Relaxed structures from a DFT study of S substituting for Co at the coincidence interface of Si-terminated CoSi2(111) with N-terminated WC-type TaN(0001)

They can include metastable forms and reference structures, such as a clean host or a free molecule. Learned potentials proposed many of the starting structures, and made any amorphous part.

A periodic cell (Co34N48SSi70Ta36), relaxed in r2SCAN with the first 45 atoms held:
189
Lattice="9.3964 3.255 0 -7.5171 6.51 0 -0.7754 0.2275 25.0582" pbc="T T T"
Ta 1.243 6.477 20.294
Ta -1.62 7.061 20.345
Ta -4.402 7.584 20.32
Ta 0.317 9.251 20.282
Ta 0.34 1.654 20.4
Ta -2.516 2.176 20.389
Ta 5.021 3.206 20.403
Ta 2.19 3.766 20.399
Ta -0.641 4.386 20.411
Ta -3.502 4.877 20.402
Ta -6.312 5.417 20.385
Ta 4.037 5.917 20.4
N -1.221 1.073 21.616
N 5.325 4.849 21.649
N 1.466 8.096 21.562
N -2.223 3.815 21.657
N -5.101 4.271 21.656
N -0.349 6.086 21.668
N -5.903 7.038 21.727
N -1.121 8.677 21.718
N 3.455 2.626 21.77
N 0.604 3.313 21.799
N 2.375 5.402 21.755
N -3.159 6.54 21.75
Si 0.085 7.573 22.545
Si -4.241 7.507 22.83
Si 1.646 4.193 22.98
Si -0.588 0.895 23.198
Si -2.207 4.074 23.346
Si 5.314 4.475 23.313
Si 3.679 7.435 23.266
Co -2.213 6.383 23.612
Co -6.064 6.495 23.664
Co 6.92 2.899 23.793
Co 3.489 3.047 23.754
Co 1.75 6.306 23.801
Co -0.223 3.015 23.899
Co -4.011 3.235 24.411
Si -0.274 5.268 24.539
Si -4.089 5.486 24.519
Si 1.522 8.485 24.531
Si -2.158 1.924 24.7
Si 1.625 2.029 24.684
Si 3.479 5.184 24.723
Si -2.314 8.387 24.719
Si -1.362 6.031 0.979
Si -5.192 6.073 0.986
Si 2.365 6.054 1.031
Si 0.436 9.262 1.042
Si 0.491 2.788 1.1
Si 4.227 2.797 1.086
Si 6.103 5.935 1.452
Co -3.27 4.918 1.686
Co 0.484 4.968 1.774
Co 2.351 8.231 1.761
Co -1.376 1.645 1.891
Co 2.374 1.686 1.853
Co 4.192 4.927 1.923
Co -1.429 8.173 1.859
Si 0.514 0.607 2.625
Si -1.359 3.872 2.617
Si 2.321 3.854 2.646
Si -3.29 7.077 2.573
Si 0.489 7.127 2.572
Si 4.207 7.155 2.601
Si 6.111 3.801 2.688
Si 2.375 1.711 4.143
Si -3.239 4.946 4.06
Si 0.506 4.953 4.099
Si 2.399 8.237 4.106
Si -1.39 1.686 4.174
Si 4.247 4.945 4.199
Si -1.363 8.218 4.152
Co -3.25 7.126 4.833
Co 0.542 7.133 4.846
Co 0.494 0.648 4.929
Co -1.367 3.85 4.901
Co 2.358 3.863 4.946
Co 4.294 7.145 4.879
Co 6.128 3.874 4.973
Si -1.361 6.05 5.537
Si -5.126 6.064 5.604
Si 2.412 6.053 5.64
Si -3.242 2.785 5.718
Si 0.503 2.8 5.747
Si 4.252 2.784 5.696
Si 0.51 9.296 5.664
Si 4.32 7.141 7.143
Si -3.236 7.191 7.101
Si 0.562 7.153 7.108
Si 0.487 0.704 7.209
Si -1.338 3.835 7.176
Si 2.417 3.856 7.217
Si 6.154 3.878 7.245
Co -1.324 6.083 7.784
Co -5.136 6.147 7.888
Co 4.266 2.773 8.047
Co 2.486 6.062 7.956
Co 0.528 9.278 7.982
Co -3.222 2.821 8.117
Co 0.52 2.822 8.218
Si -3.22 5.066 8.362
Si 0.537 5.057 8.47
Si 2.44 8.232 8.47
Si -1.396 8.15 8.719
Si -1.344 1.639 8.833
Si 4.318 4.9 8.797
Si 2.414 1.736 8.874
Si -1.359 5.852 10.044
Si -4.945 6.102 10.107
Si 2.452 5.638 10.176
Si 0.313 9.191 10.173
Si 6.201 5.692 10.346
Si 4.301 2.65 10.366
Si 0.534 2.376 10.509
Co -3.252 4.684 10.478
Co 0.534 4.646 10.626
S 2.601 8.171 10.781
Co -1.306 7.964 11.044
Co -1.385 1.347 11.205
Co 4.271 4.881 11.224
Co 2.552 1.513 11.393
Si -1.505 3.704 11.618
Si -3.094 6.655 11.605
Si 4.487 7.062 11.641
Si 0.195 6.499 11.812
Si 6.078 3.627 12.002
Si 1.966 3.813 12.242
Si -7.548 6.478 12.369
N 5.295 4.777 13.139
N -6.085 7.029 13.13
N -1.301 8.747 13.12
N -1.245 1.045 13.204
N 3.215 2.712 13.173
N 1.489 8.23 13.238
N -2.119 3.781 13.252
N -5.048 4.285 13.259
N 2.426 5.272 13.285
N -0.349 5.984 13.331
N -3.155 6.461 13.288
N 0.65 3.282 13.373
Ta -2.535 2.149 14.513
Ta 4.907 3.208 14.523
Ta -3.461 4.846 14.533
Ta 4.045 5.9 14.525
Ta 1.26 6.526 14.537
Ta -1.614 7.075 14.545
Ta -4.464 7.571 14.495
Ta 0.283 1.646 14.581
Ta -0.636 4.351 14.591
Ta -6.271 5.38 14.559
Ta 0.24 9.214 14.578
Ta 2.152 3.774 14.719
N -1.291 1.088 16.032
N -2.218 3.78 16.024
N -5.034 4.305 16.013
N 5.288 4.857 16.013
N -0.333 5.975 16.029
N -3.17 6.49 15.999
N -5.987 7.038 16.021
N 1.543 8.134 16.022
N -1.305 8.675 16.021
N 3.414 2.672 16.059
N 0.585 3.247 16.099
N 2.488 5.427 16.061
Ta 1.227 6.504 17.448
Ta -1.601 7.042 17.444
Ta -4.414 7.572 17.447
Ta 0.283 9.221 17.442
Ta 0.282 1.62 17.482
Ta -2.537 2.166 17.463
Ta 4.984 3.244 17.463
Ta 2.168 3.785 17.513
Ta -0.663 4.337 17.487
Ta -3.475 4.864 17.46
Ta -6.287 5.411 17.454
Ta 4.052 5.953 17.47
N 1.548 8.131 18.85
N -1.266 1.103 18.887
N 3.437 2.698 18.906
N 0.601 3.263 18.931
N -2.222 3.804 18.922
N -5.047 4.324 18.911
N 5.306 4.862 18.915
N 2.491 5.405 18.898
N -0.348 5.973 18.877
N -3.164 6.49 18.883
N -5.981 7.038 18.898
N -1.277 8.671 18.871

A periodic cell (Co34N48SSi70Ta36), relaxed in r2SCAN with the first 45 atoms held:
189
Lattice="9.3964 3.255 0 -7.5171 6.51 0 -0.7754 0.2275 25.0582" pbc="T T T"
Ta 1.243 6.477 20.294
Ta -1.62 7.061 20.345
Ta -4.402 7.584 20.32
Ta 0.317 9.251 20.282
Ta 0.34 1.654 20.4
Ta -2.516 2.176 20.389
Ta 5.021 3.206 20.403
Ta 2.19 3.766 20.399
Ta -0.641 4.386 20.411
Ta -3.502 4.877 20.402
Ta -6.312 5.417 20.385
Ta 4.037 5.917 20.4
N -1.221 1.073 21.616
N 5.325 4.849 21.649
N 1.466 8.096 21.562
N -2.223 3.815 21.657
N -5.101 4.271 21.656
N -0.349 6.086 21.668
N -5.903 7.038 21.727
N -1.121 8.677 21.718
N 3.455 2.626 21.77
N 0.604 3.313 21.799
N 2.375 5.402 21.755
N -3.159 6.54 21.75
Si 0.085 7.573 22.545
Si -4.241 7.507 22.83
Si 1.646 4.193 22.98
Si -0.588 0.895 23.198
Si -2.207 4.074 23.346
Si 5.314 4.475 23.313
Si 3.679 7.435 23.266
Co -2.213 6.383 23.612
Co -6.064 6.495 23.664
Co 6.92 2.899 23.793
Co 3.489 3.047 23.754
Co 1.75 6.306 23.801
Co -0.223 3.015 23.899
Co -4.011 3.235 24.411
Si -0.274 5.268 24.539
Si -4.089 5.486 24.519
Si 1.522 8.485 24.531
Si -2.158 1.924 24.7
Si 1.625 2.029 24.684
Si 3.479 5.184 24.723
Si -2.314 8.387 24.719
Si 7.852 2.766 1.044
Si -1.449 6.041 0.98
Si -5.277 6.077 0.978
Si 2.272 6.063 1.02
Si 0.403 2.8 1.099
Si 4.14 2.798 1.086
Si 5.94 5.951 1.45
Co -3.375 4.931 1.681
Co 2.239 8.244 1.744
Co 0.376 4.977 1.771
Co -1.512 1.678 1.871
Co 2.266 1.684 1.853
Co 4.059 4.92 1.925
Co -1.539 8.179 1.863
Si 0.369 0.617 2.605
Si -1.497 3.89 2.603
Si 2.184 3.853 2.644
Si -3.41 7.085 2.593
Si 0.37 7.134 2.558
Si 4.067 7.164 2.585
Si 5.973 3.807 2.682
Si 2.143 1.71 4.142
Si -3.471 4.956 4.051
Si 0.278 4.968 4.092
Si 2.163 8.251 4.079
Si -1.634 1.696 4.169
Si 3.994 4.949 4.191
Si -1.623 8.224 4.153
Co 0.292 7.158 4.827
Co 4.037 7.159 4.845
Co 0.248 0.651 4.911
Co -1.619 3.865 4.881
Co 2.105 3.859 4.934
Co -3.511 7.12 4.87
Co 5.864 3.879 4.967
Si -1.599 6.062 5.531
Si 7.764 2.803 5.649
Si -5.405 6.054 5.631
Si 2.144 6.066 5.593
Si 0.23 2.8 5.727
Si 3.98 2.783 5.693
Si 5.87 6.056 5.682
Si -1.704 3.888 7.135
Si -3.648 7.193 7.137
Si 0.209 7.211 7.097
Si 3.927 7.153 7.113
Si 0.158 0.666 7.192
Si 2.058 3.858 7.189
Si 5.76 3.886 7.238
Co -1.709 6.133 7.783
Co -5.544 6.07 7.949
Co 2.086 6.075 7.87
Co 7.679 2.825 7.974
Co 5.768 6.095 8.047
Co 3.883 2.779 8.056
Co 0.148 2.841 8.161
Si -3.585 5.069 8.37
Si 0.173 5.091 8.392
Si -1.753 1.729 8.592
Si -1.748 8.235 8.74
Si 2.008 8.185 8.729
Si 2.03 1.641 8.818
Si 3.84 4.917 8.771
Si -1.791 6.029 10.039
Si 1.895 5.978 10.115
Si -5.609 5.879 10.211
Si 0.095 9.067 10.202
Si 3.758 2.644 10.322
Si 5.48 5.846 10.284
Si 0.262 2.464 10.387
Co 0.013 4.629 10.514
Co -3.628 4.746 10.495
S 7.377 4.787 10.854
Co 1.83 8.021 11.118
Co -1.715 8.101 11.08
Co 3.602 4.929 11.168
Co 1.951 1.301 11.273
Si -1.856 3.947 11.561
Si -0.034 6.611 11.635
Si -3.54 6.742 11.618
Si 3.941 7.161 11.643
Si 1.53 4.168 12.066
Si 4.935 3.26 12.32
Si -7.455 6.626 12.332
N 2.483 5.288 13.137
N -2.112 3.77 13.231
N -5.975 7.077 13.187
N 1.617 8.23 13.151
N -1.333 8.692 13.197
N -1.112 1.016 13.252
N 0.745 3.285 13.326
N -5.026 4.284 13.259
N 5.345 4.717 13.257
N -0.277 6.041 13.252
N -3.168 6.488 13.276
N 3.563 2.726 13.368
Ta -2.468 2.13 14.487
Ta -0.584 4.356 14.549
Ta -3.429 4.844 14.523
Ta 4.098 5.909 14.525
Ta 1.308 6.524 14.506
Ta -1.567 7.039 14.535
Ta 0.308 9.198 14.532
Ta 0.348 1.669 14.596
Ta 2.262 3.774 14.646
Ta -6.223 5.4 14.558
Ta -4.388 7.584 14.558
Ta 5.044 3.221 14.739
N -1.24 1.08 16.023
N -2.174 3.778 16.002
N -4.997 4.309 16.011
N 2.535 5.42 16.037
N -0.291 5.966 16.006
N -3.134 6.488 16.016
N -5.947 7.048 16.042
N 1.584 8.128 16.006
N 3.456 2.687 16.108
N 0.642 3.266 16.066
N 5.347 4.886 16.062
N -1.226 8.64 16.066
Ta 1.26 6.5 17.431
Ta -1.567 7.031 17.45
Ta 0.325 9.217 17.44
Ta 0.315 1.628 17.478
Ta -2.497 2.172 17.464
Ta 5.023 3.246 17.517
Ta 2.196 3.792 17.499
Ta -0.629 4.336 17.467
Ta -3.445 4.863 17.457
Ta -6.259 5.412 17.454
Ta 4.081 5.958 17.473
Ta -4.388 7.573 17.467
N 1.566 8.128 18.848
N -1.244 1.103 18.885
N 3.448 2.702 18.916
N 0.621 3.267 18.924
N -2.202 3.805 18.919
N -5.032 4.325 18.912
N 5.326 4.871 18.925
N 2.505 5.407 18.894
N -0.327 5.967 18.872
N -3.147 6.486 18.886
N -5.968 7.038 18.9
N -1.249 8.662 18.881

A periodic cell (Co35N48Si70Ta36), relaxed in r2SCAN with the first 45 atoms held:
189
Lattice="9.3964 3.255 0 -7.5171 6.51 0 -0.7754 0.2275 25.0582" pbc="T T T"
Ta 1.243 6.477 20.294
Ta -1.62 7.061 20.345
Ta -4.402 7.584 20.32
Ta 0.317 9.251 20.282
Ta 0.34 1.654 20.4
Ta -2.516 2.176 20.389
Ta 5.021 3.206 20.403
Ta 2.19 3.766 20.399
Ta -0.641 4.386 20.411
Ta -3.502 4.877 20.402
Ta -6.312 5.417 20.385
Ta 4.037 5.917 20.4
N -1.221 1.073 21.616
N 5.325 4.849 21.649
N 1.466 8.096 21.562
N -2.223 3.815 21.657
N -5.101 4.271 21.656
N -0.349 6.086 21.668
N -5.903 7.038 21.727
N -1.121 8.677 21.718
N 3.455 2.626 21.77
N 0.604 3.313 21.799
N 2.375 5.402 21.755
N -3.159 6.54 21.75
Si 0.085 7.573 22.545
Si -4.241 7.507 22.83
Si 1.646 4.193 22.98
Si -0.588 0.895 23.198
Si -2.207 4.074 23.346
Si 5.314 4.475 23.313
Si 3.679 7.435 23.266
Co -2.213 6.383 23.612
Co -6.064 6.495 23.664
Co 6.92 2.899 23.793
Co 3.489 3.047 23.754
Co 1.75 6.306 23.801
Co -0.223 3.015 23.899
Co -4.011 3.235 24.411
Si -0.274 5.268 24.539
Si -4.089 5.486 24.519
Si 1.522 8.485 24.531
Si -2.158 1.924 24.7
Si 1.625 2.029 24.684
Si 3.479 5.184 24.723
Si -2.314 8.387 24.719
Si 7.87 2.757 1.048
Si -1.435 6.036 0.985
Si -5.262 6.072 0.983
Si 2.286 6.055 1.026
Si 0.417 2.791 1.104
Si 4.153 2.794 1.091
Si 5.962 5.941 1.453
Co -3.357 4.925 1.689
Co 0.392 4.969 1.779
Co 2.261 8.236 1.755
Co -1.49 1.665 1.882
Co 2.283 1.678 1.862
Co 4.076 4.915 1.937
Co -1.523 8.174 1.868
Si 0.391 0.609 2.628
Si -1.478 3.878 2.62
Si -3.392 7.077 2.608
Si 0.39 7.128 2.565
Si 4.092 7.155 2.607
Si 2.203 3.844 2.663
Si 5.993 3.802 2.698
Si -3.433 4.942 4.069
Si 0.312 4.948 4.107
Si 2.208 8.236 4.097
Si -1.594 1.677 4.184
Si 2.18 1.696 4.158
Si 4.03 4.931 4.21
Si -1.585 8.212 4.165
Co 0.334 7.141 4.832
Co 0.29 0.636 4.938
Co -1.58 3.845 4.906
Co -3.473 7.108 4.888
Co 4.086 7.14 4.878
Co 2.135 3.84 4.963
Co 5.903 3.866 4.988
Si -1.557 6.046 5.54
Si 2.187 6.053 5.608
Si 4.023 2.772 5.721
Si -5.367 6.041 5.666
Si 5.919 6.032 5.74
Si 0.288 9.297 5.667
Si 0.262 2.776 5.776
Si 0.278 7.181 7.103
Si 0.187 0.661 7.238
Si -1.65 3.839 7.175
Si 2.102 3.82 7.23
Si 3.997 7.119 7.154
Si -3.603 7.187 7.162
Si 5.834 3.884 7.272
Co -1.65 6.126 7.78
Co 2.155 6.037 7.887
Co -5.487 6.048 7.988
Co 0.213 9.292 7.979
Co 3.93 2.769 8.083
Co 5.855 6.071 8.139
Co 0.167 2.813 8.231
Si -3.512 5.054 8.362
Si 0.219 5.065 8.396
Si 3.938 4.918 8.841
Si 2.054 8.15 8.757
Si -1.687 8.206 8.768
Si -1.715 1.62 8.888
Si 2.044 1.636 8.89
Si 1.958 5.927 10.116
Si -1.714 5.969 10.054
Si 0.18 9.16 10.207
Si 3.825 2.614 10.322
Si -5.573 5.87 10.25
Si 5.758 5.701 10.403
Si 0.132 2.346 10.501
Co 0.077 4.577 10.5
Co -3.572 4.712 10.465
Co 1.879 7.939 11.137
Co -1.623 8.114 11.108
Co 3.674 4.934 11.205
Co 2.061 1.315 11.293
Co -1.784 1.383 11.296
Si -1.824 3.743 11.55
Si 0.021 6.555 11.636
Si -3.469 6.688 11.601
Si 4.054 7.136 11.623
Si 1.56 4.138 12.069
Si -7.443 6.628 12.243
Si 4.952 3.263 12.308
N -1.174 1.043 13.148
N 2.475 5.281 13.15
N 1.613 8.251 13.121
N -2.12 3.818 13.241
N -5.998 7.083 13.159
N -1.338 8.696 13.203
N 3.555 2.725 13.349
N 0.729 3.286 13.326
N -5.023 4.288 13.258
N 5.309 4.723 13.262
N -0.278 6.03 13.256
N -3.153 6.486 13.271
Ta -2.485 2.145 14.476
Ta -0.594 4.356 14.548
Ta -3.439 4.854 14.522
Ta -6.238 5.41 14.538
Ta 4.082 5.917 14.524
Ta 1.298 6.528 14.501
Ta -1.565 7.045 14.535
Ta -4.397 7.584 14.54
Ta 0.304 9.204 14.505
Ta 0.33 1.664 14.568
Ta 2.251 3.769 14.646
Ta 5.035 3.223 14.733
N -1.253 1.087 16.003
N -2.183 3.781 16
N -5.008 4.314 16.007
N 2.526 5.421 16.031
N -0.295 5.967 16.004
N -3.139 6.494 16.009
N -5.956 7.05 16.025
N 1.576 8.134 15.995
N 3.45 2.685 16.101
N 0.635 3.259 16.059
N 5.339 4.888 16.056
N -1.228 8.646 16.057
Ta -6.265 5.415 17.446
Ta 1.255 6.503 17.427
Ta -1.57 7.035 17.447
Ta 0.321 9.221 17.431
Ta 0.309 1.628 17.468
Ta -2.502 2.174 17.459
Ta 5.018 3.248 17.513
Ta 2.191 3.791 17.497
Ta -0.633 4.336 17.466
Ta -3.451 4.865 17.455
Ta 4.076 5.961 17.471
Ta -4.393 7.574 17.46
N 1.563 8.131 18.844
N -1.247 1.104 18.881
N 3.445 2.702 18.914
N 0.617 3.266 18.922
N -2.205 3.806 18.916
N -5.035 4.327 18.909
N 5.324 4.872 18.922
N 2.502 5.407 18.892
N -0.329 5.968 18.87
N -3.149 6.488 18.884
N -5.971 7.04 18.896
N -1.251 8.665 18.878

A slab (Co34N48SSi70Ta36), relaxed in r2SCAN with the first 45 atoms held:
189
Lattice="9.3964 3.255 0 -7.5171 6.51 0 0 0 36.38" pbc="T T F"
Ta 7.834 2.741 13.385
Ta 1.243 6.477 13.397
Ta -1.62 7.061 13.447
Ta -4.402 7.584 13.423
Ta 0.34 1.654 13.502
Ta 5.021 3.206 13.506
Ta 2.19 3.766 13.502
Ta -0.641 4.386 13.514
Ta -3.502 4.877 13.504
Ta 6.88 5.431 13.491
Ta 4.037 5.917 13.502
Ta 3.084 8.672 13.487
N -1.221 1.073 14.719
N 1.466 8.096 14.665
N -2.223 3.815 14.759
N 5.325 4.849 14.752
N -0.349 6.086 14.77
N -5.903 7.038 14.83
N 4.295 7.526 14.759
N -1.121 8.677 14.821
N 3.455 2.626 14.873
N 0.604 3.313 14.901
N 2.375 5.402 14.858
N -3.159 6.54 14.853
Si 0.085 7.573 15.648
Si -4.241 7.507 15.932
Si 1.646 4.193 16.083
Si -0.588 0.895 16.301
Si -2.207 4.074 16.448
Si 5.314 4.475 16.415
Si 3.679 7.435 16.369
Co -2.213 6.383 16.715
Co -6.064 6.495 16.767
Co 6.92 2.899 16.895
Co 3.489 3.047 16.857
Co 1.75 6.306 16.904
Co -0.223 3.015 17.001
Co 5.385 6.49 17.513
Si -0.274 5.268 17.642
Si -4.089 5.486 17.621
Si 1.522 8.485 17.634
Si -2.158 1.924 17.802
Si 5.203 1.877 17.822
Si 1.625 2.029 17.787
Si 3.479 5.184 17.825
N 1.542 0.548 6.513
N 6.242 2.172 6.504
N 3.427 2.716 6.516
N 0.609 3.262 6.521
N -2.211 3.803 6.524
N 8.124 4.349 6.513
N 5.307 4.887 6.523
N 2.492 5.427 6.514
N -0.333 5.969 6.507
N -3.156 6.51 6.512
N 4.364 7.598 6.519
N 1.545 8.142 6.5
Ta 3.112 1.078 7.578
Ta 0.295 1.626 7.587
Ta 7.812 2.709 7.564
Ta 4.995 3.249 7.584
Ta 2.177 3.793 7.588
Ta -0.644 4.336 7.591
Ta -3.465 4.875 7.592
Ta 6.874 5.423 7.594
Ta 4.058 5.961 7.593
Ta 1.237 6.503 7.567
Ta -1.587 7.045 7.571
Ta 3.113 8.674 7.578
N 1.546 0.539 9.144
N 6.243 2.166 9.133
N 3.429 2.708 9.148
N 8.127 4.347 9.145
N 2.493 5.413 9.145
N -0.334 5.957 9.137
N -3.154 6.499 9.143
N 1.551 8.132 9.128
N 0.609 3.253 9.155
N -2.212 3.794 9.157
N 5.308 4.878 9.156
N 4.368 7.585 9.152
Ta 7.815 2.714 10.536
Ta 1.236 6.502 10.54
Ta -1.587 7.046 10.549
Ta 3.113 1.078 10.553
Ta 0.297 1.63 10.57
Ta 4.996 3.251 10.568
Ta 2.177 3.79 10.571
Ta -0.647 4.336 10.576
Ta -3.468 4.873 10.576
Ta 6.873 5.427 10.578
Ta 4.056 5.958 10.578
Ta 3.114 8.674 10.558
N 1.54 0.534 12.001
N -1.255 1.105 11.991
N 6.249 2.165 11.976
N 3.439 2.707 12.006
N 0.612 3.267 12.024
N -2.214 3.808 12.03
N 5.311 4.867 12.024
N 2.49 5.401 11.996
N -0.342 5.971 11.979
N -3.158 6.495 11.992
N 4.35 7.582 12.02
N 1.55 8.13 11.952
Si -2.169 6.251 19.149
Si 7.145 2.966 19.21
Si -5.999 6.285 19.154
Si 1.558 6.266 19.193
Si -0.306 3.005 19.267
Si 3.429 3.009 19.251
Si 5.277 6.142 19.614
Co -4.085 5.127 19.861
Co 1.536 8.433 19.931
Co 1.574 1.892 20.029
Co 5.278 1.872 20.04
Co -0.328 5.185 19.954
Co 3.376 5.132 20.096
Co 7.212 5.123 20.058
Si -0.299 0.808 20.788
Si -2.177 4.088 20.785
Si 1.503 4.059 20.808
Si -4.098 7.28 20.783
Si -0.329 7.333 20.783
Si 3.387 7.357 20.786
Si 5.301 4.008 20.855
Si 1.547 1.891 22.334
Si 5.305 1.88 22.346
Si -4.088 5.142 22.259
Si -0.335 5.164 22.298
Si 1.541 8.408 22.285
Si 3.413 5.143 22.38
Si 7.178 5.139 22.363
Co -0.336 0.796 23.075
Co -2.215 4.07 23.071
Co 1.524 4.064 23.093
Co 5.294 4.053 23.128
Co -4.091 7.291 23.066
Co -0.321 7.322 23.083
Co 3.427 7.336 23.073
Si -0.346 2.969 23.849
Si -5.974 6.234 23.846
Si -2.208 6.229 23.843
Si 3.406 2.958 23.854
Si 7.184 2.974 23.863
Si 1.552 6.238 23.852
Si 5.302 6.239 23.858
Si -0.347 0.801 25.37
Si -2.21 4.052 25.387
Si 1.543 4.066 25.381
Si 5.29 4.057 25.419
Si -4.088 7.307 25.366
Si -0.332 7.316 25.391
Si 3.427 7.325 25.388
Co -0.324 2.962 26.146
Co -5.975 6.245 26.142
Co 3.403 2.959 26.152
Co 7.18 2.973 26.169
Co -2.212 6.225 26.151
Co 1.548 6.231 26.158
Co 5.302 6.231 26.165
Si 5.303 1.883 26.932
Si -4.091 5.137 26.929
Si -0.334 5.144 26.925
Si 3.428 5.147 26.935
Si 7.172 5.146 26.936
Si 1.544 8.396 26.93
Si 1.54 1.884 26.982
Si -0.34 2.976 28.399
Si 3.422 2.974 28.403
Si -5.977 6.234 28.399
Si 7.126 2.948 28.47
Si -2.166 6.197 28.459
Si 5.301 6.231 28.481
Si 1.549 6.288 28.463
Co -2.153 1.896 29.245
Co 5.217 1.864 29.233
Co -0.275 5.085 29.225
Co 3.395 5.087 29.244
Co -4.131 5.199 29.236
Co 1.565 8.481 29.228
Si -0.262 0.861 29.921
Si 1.554 3.96 29.916
Si -2.25 4.087 29.876
Si 5.339 4.075 29.883
Si -0.338 7.314 29.874
Si 3.419 7.273 29.878
Si -4.188 7.352 29.918
S 1.54 1.888 31.034
